Relaxed surfaces of CsAs2Mn6Ir4 (I4/mmm)

Miller indices refer to the conventional cell with roughly a = 3.9 Å, c = 30.5 Å. A slab's termination, or an adsorbate's site, needn't be the most stable one. Unless it was free, the lattice is the bulk crystal's, which may come from another functional.

A (001) slab (4 As, 2 Cs, 8 Ir and 12 Mn atoms), relaxed in r2SCAN:
26
Lattice="5.5438 0 0 0 5.5438 0 0 0 31.4786" pbc="T T F"
Cs 0 0 8.512
As 2.772 0 10.595
As 0 2.772 10.595
Mn 1.389 1.389 12.176
Mn 4.155 1.389 12.176
Mn 1.389 4.155 12.176
Mn 4.155 4.155 12.176
Ir 0 0 13.946
Ir 2.772 0 13.929
Ir 0 2.772 13.929
Ir 2.772 2.772 13.944
Mn 1.386 1.386 15.739
Mn 4.158 1.386 15.739
Mn 1.386 4.158 15.739
Mn 4.158 4.158 15.739
Ir 0 0 17.55
Ir 2.772 0 17.534
Ir 0 2.772 17.533
Ir 2.772 2.772 17.549
Mn 1.389 1.383 19.303
Mn 4.155 1.383 19.303
Mn 1.389 4.16 19.303
Mn 4.155 4.16 19.303
As 0 0 20.883
As 2.772 2.772 20.884
Cs 0 2.772 22.967

A (112) slab (8 As, 4 Cs, 16 Ir and 24 Mn atoms), relaxed in r2SCAN with the first 22 atoms held:
52
Lattice="5.5438 0 0 0 15.3509 0 0 0 26.6395" pbc="T T F"
Mn 1.386 3.177 11.314
Mn 4.158 3.177 11.314
As 2.772 11.97 11.52
Mn 1.386 6.674 11.957
Mn 4.158 6.674 11.957
Cs 0 14.35 11.957
As 2.772 1.379 12.394
Mn 1.386 10.172 12.599
Mn 4.158 10.172 12.599
Ir 2.772 4.644 12.993
Ir 0 4.665 12.997
Ir 0 8.204 13.646
Ir 2.772 8.183 13.643
Mn 1.386 2.676 14.041
Mn 4.158 2.676 14.041
As 0 11.469 14.246
Mn 1.386 6.174 14.683
Mn 4.158 6.174 14.683
Cs 2.772 13.849 14.683
As 0 0.878 15.12
Mn 1.386 9.672 15.325
Mn 4.158 9.672 15.325
As 0 11.664 8.096
Ir 2.772 9.086 8.325
Ir 0 9.204 8.367
Cs 2.772 14.497 8.529
Mn 1.406 3.767 8.667
Mn 4.138 3.767 8.667
Mn 1.384 7.136 9.178
Mn 4.16 7.136 9.178
As 0 1.851 9.491
Mn 1.413 10.656 9.886
Mn 4.131 10.656 9.886
Ir 0 5.198 10.298
Ir 2.772 5.179 10.258
Ir 0 8.652 10.937
Ir 2.772 8.672 10.972
Ir 0 4.177 15.668
Ir 2.772 4.196 15.703
Ir 2.772 7.65 16.342
Ir 0 7.669 16.382
Mn 1.359 2.192 16.754
Mn 4.185 2.192 16.754
As 2.772 10.998 17.149
Mn 1.388 5.712 17.461
Mn 4.156 5.712 17.461
Mn 1.366 9.082 17.973
Mn 4.177 9.082 17.973
Cs 0 13.702 18.11
Ir 2.772 3.644 18.273
Ir 0 3.763 18.315
As 2.772 1.184 18.543

A (116) slab (10 As, 5 Cs, 20 Ir and 30 Mn atoms, net moment 0.1 μB), relaxed in r2SCAN with the first 23 atoms held:
65
Lattice="5.5438 0 0 0 17.2371 0 0 0 28.4267" pbc="T T F"
Ir 0 1.016 12.126
Ir 2.772 1.035 12.137
Mn 1.386 16.055 12.498
Mn 4.158 16.055 12.498
As 0 8.431 13.046
As 2.772 14.008 12.953
Mn 1.386 6.385 13.501
Mn 4.158 6.385 13.501
Ir 0 4.167 13.862
Ir 2.772 4.186 13.872
Mn 1.386 1.932 14.213
Mn 4.158 1.932 14.213
Cs 2.772 10.551 14.213
Ir 0 16.934 14.565
Ir 2.772 16.916 14.554
Mn 1.386 14.717 14.926
Mn 4.158 14.717 14.926
As 0 12.67 15.381
As 2.772 7.094 15.474
Mn 1.386 5.047 15.929
Mn 4.158 5.047 15.929
Ir 0 2.849 16.3
Ir 2.772 2.83 16.29
As 0.001 10.783 7.918
Cs 2.773 13.237 8.476
Mn 1.364 8.964 8.615
Mn 4.18 8.963 8.614
Ir 0 6.813 9.075
Ir 2.772 6.816 9.113
Mn 1.39 4.567 9.315
Mn 4.154 4.567 9.315
Ir 0 2.395 9.785
Ir 2.772 2.386 9.795
Mn 1.394 0.211 10.041
Mn 4.149 0.211 10.041
As 0 15.393 10.415
As 2.772 9.808 10.49
Mn 1.39 7.743 11.074
Mn 4.154 7.743 11.074
Ir 0 5.525 11.46
Ir 2.772 5.501 11.45
Cs 0 11.965 11.61
Mn 1.379 3.283 11.795
Mn 4.165 3.283 11.795
Mn 1.379 0.582 16.632
Mn 4.165 0.582 16.632
Cs 0 9.137 16.817
Ir 0 15.577 16.967
Ir 2.772 15.601 16.977
Mn 1.39 13.359 17.352
Mn 4.154 13.359 17.353
As 2.772 11.294 17.937
As 0 5.709 18.012
Mn 1.394 3.654 18.386
Mn 4.149 3.654 18.386
Ir 0 1.47 18.642
Ir 2.772 1.479 18.632
Mn 1.39 16.535 19.111
Mn 4.154 16.535 19.112
Ir 2.772 14.286 19.313
Ir 0 14.289 19.352
Mn 1.364 12.138 19.812
Mn 4.18 12.139 19.813
Cs 2.773 7.865 19.95
As 0.001 10.318 20.509

A (114) slab (10 As, 5 Cs, 20 Ir and 30 Mn atoms, net moment 0.6 μB), relaxed in r2SCAN with the first 24 atoms held:
65
Lattice="5.5438 0 0 2.7719 16.0842 0 0 0 29.6078" pbc="T T F"
Mn 4.158 8.992 12.702
Mn 6.93 8.992 12.702
Cs 5.544 13.218 12.778
Mn 1.386 1.36 12.853
Mn 4.158 1.36 12.853
Ir 2.772 6.855 13.394
Ir 5.544 6.874 13.401
As 2.772 15.489 13.612
Mn 1.386 4.698 14.079
Mn 4.158 4.698 14.079
As 5.544 9.991 14.546
Ir 2.772 2.542 14.763
Ir 5.544 2.522 14.756
Mn 1.386 8.036 15.304
Mn 4.158 8.036 15.304
Cs 2.772 12.263 15.38
Mn 1.386 0.405 15.455
Mn 4.158 0.405 15.455
Ir 2.772 5.919 16.003
Ir 5.544 5.899 15.996
As 5.544 14.534 16.214
Mn 1.386 3.743 16.681
Mn 4.158 3.743 16.681
As 2.772 9.036 17.148
Ir 2.772 8.624 8.31
Ir 5.544 8.742 8.362
As 5.544 11.202 8.506
Mn 1.385 6.566 8.843
Mn 4.159 6.566 8.843
Cs 2.772 13.972 9.387
Ir 2.772 4.47 9.668
Ir 5.544 4.476 9.652
Mn 4.128 9.932 10.11
Mn 6.959 9.932 10.11
Mn 1.383 2.359 10.245
Mn 4.161 2.358 10.245
Ir 2.772 7.797 10.849
Ir 5.544 7.78 10.816
As 2.772 0.36 10.9
Mn 1.388 5.65 11.502
Mn 4.156 5.651 11.502
As 2.772 11.008 11.92
Ir 2.772 3.493 12.221
Ir 5.544 3.486 12.181
Ir 2.772 1.582 17.347
Ir 5.545 1.595 17.354
Mn 1.377 7.108 17.957
Mn 4.166 7.105 17.958
Mn 6.928 15.524 18.049
Mn 4.165 15.522 18.065
Cs 5.549 11.236 18.2
Ir 2.77 4.922 18.615
Ir 5.546 4.939 18.565
As 2.776 13.579 18.953
Mn 1.377 2.829 19.331
Mn 4.164 2.839 19.325
Ir 2.787 0.647 19.902
Ir 5.537 0.632 19.855
As 5.544 7.992 20.021
Mn 1.413 5.968 20.459
Mn 4.132 5.966 20.458
Mn 4.177 14.702 20.699
Mn 6.9 14.659 20.679
Cs 2.788 10.482 21.433
As 5.575 12.986 21.671

A (103) slab (6 As, 3 Cs, 12 Ir and 18 Mn atoms), relaxed in r2SCAN with the first 15 atoms held:
39
Lattice="3.92 0 0 -1.96 16.2032 0 0 0 28.093" pbc="T T F"
Ir 1.96 7.99 11.956
Ir 0 3.946 12.484
Mn 0 9.637 12.597
As 1.96 0.121 13.098
Mn 1.96 5.612 13.133
Mn 0 1.587 13.669
Ir 0 7.298 13.79
Cs 1.96 13.358 14.047
Ir 1.96 3.215 14.303
Mn 1.96 8.926 14.424
Mn 0 4.901 14.96
As 0 10.392 14.995
Mn 1.96 0.876 15.496
Ir 1.96 6.567 15.609
Ir 0 2.523 16.137
Mn 1.96 4.053 8.169
Ir 0 5.524 8.961
As 1.96 1.688 9.291
Mn 1.96 7.102 9.423
Mn 0 3.105 9.932
Cs 1.96 14.957 10.136
Ir 0 8.649 10.2
Mn 1.96 10.188 10.633
Ir 1.96 4.671 10.714
As 0 11.545 10.813
Mn 0 6.332 11.377
Mn 1.96 2.304 11.788
Mn 0 8.209 16.305
Mn 1.96 4.181 16.716
As 0 15.171 17.28
Ir 0 5.842 17.379
Mn 0 0.325 17.462
Ir 1.96 1.865 17.893
Cs 1.96 11.76 17.957
Mn 1.96 7.409 18.16
Mn 0 3.412 18.669
As 0 8.826 18.802
Ir 1.96 4.99 19.132
Mn 0 6.46 19.924

A (101) slab (6 As, 3 Cs, 12 Ir and 18 Mn atoms), relaxed in r2SCAN:
39
Lattice="3.92 0 0 -1.96 15.2253 0 0 0 27.4193" pbc="T T F"
As 1.96 2.843 7.778
Mn 0 3.98 8.421
Ir 1.96 5.474 8.775
Mn 0 7.15 8.828
Ir 1.96 8.727 9.139
Mn 0 10.394 9.086
Cs 1.96 15.08 9.459
Mn 1.96 3.415 10.33
Ir 0 5.166 10.675
Mn 1.96 6.908 10.937
Ir 0 8.698 11.076
Mn 1.96 10.487 11.062
As 0 12.08 11.122
As 1.96 1.574 12.088
Mn 0 3.123 12.318
Ir 1.96 4.854 12.574
Mn 0 6.712 12.794
Ir 1.96 8.559 12.959
Mn 0 10.363 13.086
Cs 1.96 14.222 13.709
Mn 1.96 2.856 14.332
Ir 0 4.66 14.458
Mn 1.96 6.507 14.623
Ir 0 8.365 14.843
Mn 1.96 10.096 15.1
As 0 11.645 15.329
As 1.96 1.139 16.295
Ir 1.96 4.521 16.341
Mn 0 2.732 16.355
Mn 0 6.311 16.48
Ir 1.96 8.053 16.742
Mn 0 9.805 17.087
Cs 1.96 13.365 17.958
Mn 1.96 2.825 18.332
Ir 0 4.493 18.279
Mn 1.96 6.069 18.59
Ir 0 7.745 18.642
Mn 1.96 9.24 18.995
As 0 10.376 19.639

A (110) slab (8 As, 4 Cs, 16 Ir and 24 Mn atoms), relaxed in r2SCAN with the first 26 atoms held:
52
Lattice="5.5438 0 0 -2.7719 15.0986 0 0 0 26.0816" pbc="T T F"
Cs 2.772 0 10.962
As 0 2.42 10.962
Ir 0 5.74 10.962
Ir 2.772 5.761 10.962
Ir 0 9.338 10.962
Ir 2.772 9.359 10.962
As 2.772 12.679 10.962
Mn 1.386 3.993 12.348
Mn 4.158 3.993 12.348
Mn -1.386 7.549 12.348
Mn 1.386 7.549 12.348
Mn -1.386 11.105 12.348
Mn 1.386 11.105 12.348
Cs 0 0 13.734
As 2.772 2.42 13.734
Ir 2.772 5.74 13.734
Ir 0 5.761 13.734
Ir 2.772 9.338 13.734
Ir 0 9.359 13.734
As 0 12.679 13.734
Mn 1.386 3.993 15.12
Mn 4.158 3.993 15.12
Mn -1.386 7.549 15.12
Mn 1.386 7.549 15.12
Mn -1.386 11.105 15.12
Mn 1.386 11.105 15.12
As 2.772 3.426 7.56
As 0 11.673 7.56
Cs 0 0 7.663
Ir 2.772 5.76 8.312
Ir 0 5.886 8.308
Ir 2.772 9.212 8.308
Ir 0 9.339 8.312
Mn 1.356 4.013 9.532
Mn 4.187 4.013 9.532
Mn -1.416 11.085 9.532
Mn 1.416 11.085 9.532
Mn -1.386 7.549 9.581
Mn 1.386 7.549 9.581
Ir 0 5.776 16.488
Ir 2.772 9.322 16.488
Ir 2.772 5.78 16.554
Ir 0 9.318 16.554
As 0 2.425 16.704
As 2.772 12.673 16.704
Cs 2.772 0 17.036
Mn -1.386 7.549 17.817
Mn 1.386 7.549 17.817
Mn 1.418 4.126 17.869
Mn 4.126 4.126 17.869
Mn -1.354 10.972 17.869
Mn 1.354 10.972 17.869

A (118) slab (10 As, 5 Cs, 20 Ir and 30 Mn atoms, net moment 0.5 μB), relaxed in r2SCAN with the first 26 atoms held:
65
Lattice="5.5438 0 0 2.7719 18.7324 0 0 0 27.3652" pbc="T T F"
Cs 2.772 5.607 11.671
As 2.772 2.016 12.473
Ir 2.772 16.432 12.742
Ir 5.544 16.415 12.729
Mn 4.158 18.66 12.658
Mn 6.93 18.66 12.658
Ir 2.772 11.874 12.834
Ir 5.544 11.891 12.846
Mn 4.158 14.153 12.788
Mn 6.93 14.153 12.788
Mn 4.158 9.646 12.917
Mn 6.93 9.646 12.917
As 5.544 7.557 13.103
Cs 5.544 3.966 13.905
As 5.544 0.375 14.707
Mn 4.158 17.019 14.893
Mn 6.93 17.019 14.893
Mn 4.158 12.512 15.022
Mn 6.93 12.512 15.022
Ir 2.772 14.774 14.963
Ir 5.544 14.791 14.976
Ir 5.544 10.233 15.068
Ir 2.772 10.251 15.081
Mn 1.386 8.005 15.151
Mn 4.158 8.005 15.151
As 2.772 5.917 15.337
Mn 1.411 3.015 8.031
Mn 4.134 3.014 8.03
Ir 2.772 0.909 8.301
Ir 5.545 0.867 8.338
Mn 4.161 17.379 8.269
Mn 6.926 17.379 8.269
Mn 4.151 13.004 8.449
Mn 6.936 13.004 8.448
As 5.544 10.949 8.544
Ir 2.772 15.172 8.477
Ir 5.544 15.184 8.475
Cs 5.542 7.533 9.13
As 5.544 3.803 9.976
Mn 1.379 1.605 10.402
Mn 4.165 1.605 10.402
Ir 2.772 18.043 10.51
Ir 5.544 18.054 10.525
Ir 2.772 13.515 10.627
Mn 4.166 15.793 10.573
Mn 6.921 15.793 10.572
Mn 4.155 11.27 10.66
Mn 6.932 11.272 10.659
Ir 5.544 13.499 10.666
As 2.77 9.179 10.85
Cs 2.784 2.354 16.37
As 5.545 17.478 17.013
Ir 5.542 13.106 17.089
Mn 4.194 15.365 17.126
Mn 6.894 15.362 17.126
Ir 2.767 8.622 17.219
Ir 2.774 13.152 17.209
Ir 5.555 8.62 17.257
Mn 4.149 10.892 17.295
Mn 6.935 10.9 17.292
Mn 1.361 6.392 17.356
Mn 4.178 6.421 17.378
As 5.58 4.483 17.806
Cs 2.774 18.499 18.987
As 2.772 14.688 19.051

A (118) slab (10 As, 5 Cs, 20 Ir and 30 Mn atoms, net moment 0.6 μB), relaxed in r2SCAN with the first 25 atoms held:
65
Lattice="5.5438 0 0 2.7719 18.7324 0 0 0 26.749" pbc="T T F"
Mn 4.158 11.412 11.412
Mn 6.93 11.412 11.412
Mn 1.386 6.905 11.541
Mn 4.158 6.905 11.541
Ir 2.772 9.184 11.495
Ir 5.544 9.167 11.483
Ir 2.772 4.626 11.587
Ir 5.544 4.643 11.6
Mn 1.386 2.398 11.671
Mn 4.158 2.398 11.671
As 5.544 0.31 11.856
Cs 2.772 15.451 12.658
As 2.772 11.86 13.46
Mn 4.158 9.771 13.646
Mn 6.93 9.771 13.646
Ir 2.772 7.526 13.717
Ir 5.544 7.543 13.729
Ir 2.772 3.003 13.834
Ir 5.544 2.986 13.822
Mn 1.386 5.265 13.775
Mn 4.158 5.265 13.775
Mn 1.386 0.758 13.905
Mn 4.158 0.758 13.905
As 5.544 17.401 14.091
Cs 5.544 13.81 14.893
Cs 5.543 0.337 8.022
As 2.766 14.977 8.785
Mn 1.382 8.535 9.249
Mn 4.163 8.537 9.249
Mn 4.126 13.022 9.166
Mn 6.963 13.029 9.17
Ir 2.77 10.806 9.303
Ir 5.545 10.806 9.342
Mn 1.38 4.11 9.413
Mn 4.164 4.109 9.413
Ir 2.772 6.312 9.441
Ir 5.543 6.298 9.445
As 2.771 2.002 9.519
Cs 5.542 17.04 10.31
As 5.543 13.514 11.174
As 5.546 10.236 15.715
Ir 2.772 5.913 15.896
Ir 5.544 5.895 15.927
Mn 1.383 8.147 15.9
Mn 4.163 8.147 15.9
Ir 2.772 1.352 16.039
Mn 1.394 3.62 15.987
Mn 4.149 3.621 15.988
Ir 5.545 1.376 16.051
Mn 4.153 17.833 16.139
Mn 6.939 17.842 16.121
As 2.775 15.709 16.427
As 2.774 8.459 17.999
Cs 2.803 12.066 17.984
Ir 2.769 4.214 18.086
Ir 5.547 4.221 18.078
Mn 1.379 6.399 18.111
Mn 4.166 6.395 18.111
Ir 2.764 18.49 18.196
Ir 5.562 18.482 18.235
Mn 1.381 2 18.297
Mn 4.158 2.014 18.294
Mn 4.166 16.323 18.421
Mn 6.907 16.282 18.385
As 5.599 14.425 18.909
